Orthorhombic RuNi6Pd2 from first principles

This crystal was modelled from RuPt8 (I4/mmm; itself a constructed crystal) by replacing 25% of the Pt by Pd in an ordered pattern, then replacing Pt by Ni.

VASP relaxed the cell in r2SCAN, with PBE PAW potentials (Ni, Ru_pv, Pd), a 500 eV cutoff, Gaussian smearing of 0.1 eV. A copy was also relaxed with PBEsol (VASP) and the machine-learned potential PET-OMat-S.

Computing times, on virtual CPUs of a shared Intel Xeon server
Method | k-points | One run
r2SCAN (VASP) | 8×8×8 | not given
PBEsol (VASP) | 8×8×8 | not given
PET-OMat-S | n/a | under 1 s on 1 CPU
PBEsol+DMFT (w2dynamics) | 10×10×10 | 14 min on 16 CPUs
One run is the wall time to compute the 9-atom cell from scratch, at fixed geometry with those k-points, plus any analysis of its bands, orbitals and charges, which differs between methods. DMFT's k-points and times are for primitive cells, which can have fewer atoms, and one run covers its bands and all the iterations of its loop.

In a related crystal, the formation energy and spin moment per atom still moved on a denser k-mesh. r2SCAN tends to overstate a metal's moments. The spins were started parallel, and another order may lie lower.

The crystal is orthorhombic (Immm). Its primitive cell in fractional coordinates:
a, b, c = 5.804, 5.804, 5.804 Å; α, β, γ = 94.4°, 96.5°, 144.11°
Ru 0 0 0
Ni 0.3331 0.3384 0.6715
Ni 0.6669 0.6616 0.3285
Ni 0.3331 0.6616 0.9946
Ni 0.6669 0.3384 0.0054
Ni 0.3254 0 0.3254
Ni 0.6746 0 0.6746
Pd 0 0.3326 0.3326
Pd 0 0.6674 0.6674

Formation energy (eV/atom): r2SCAN gives 0.057, PBEsol gives 0.079, PET-OMat-S gives 0.073
Spin moment per atom (μB): r2SCAN gives 0.81, PBEsol gives 0.56
Volume per atom (Å³): r2SCAN gives 12.11, PBEsol gives 11.78, PET-OMat-S gives 12.25
Bulk modulus (GPa): PET-OMat-S gives 177

It has no band gap in r2SCAN, and the states at the Fermi level are mainly Ni d. Dynamical mean-field theory (PBEsol+DMFT in w2dynamics; U = 8.5 eV and J = 0.93 eV on Ni d; U = 5.1 eV and J = 0.7 eV on Pd d; U = 4.7 eV and J = 0.62 eV on Ru d) describes the paramagnet at 600 K. Such results depend on U and J. The paramagnet is a Fermi liquid. It has a mass enhancement of 2.0 and no large unscreened d moment.

At 0 K, PET-OMat-S finds no imaginary vibration in a supercell of 72 atoms. In r2SCAN it is unstable against its elements.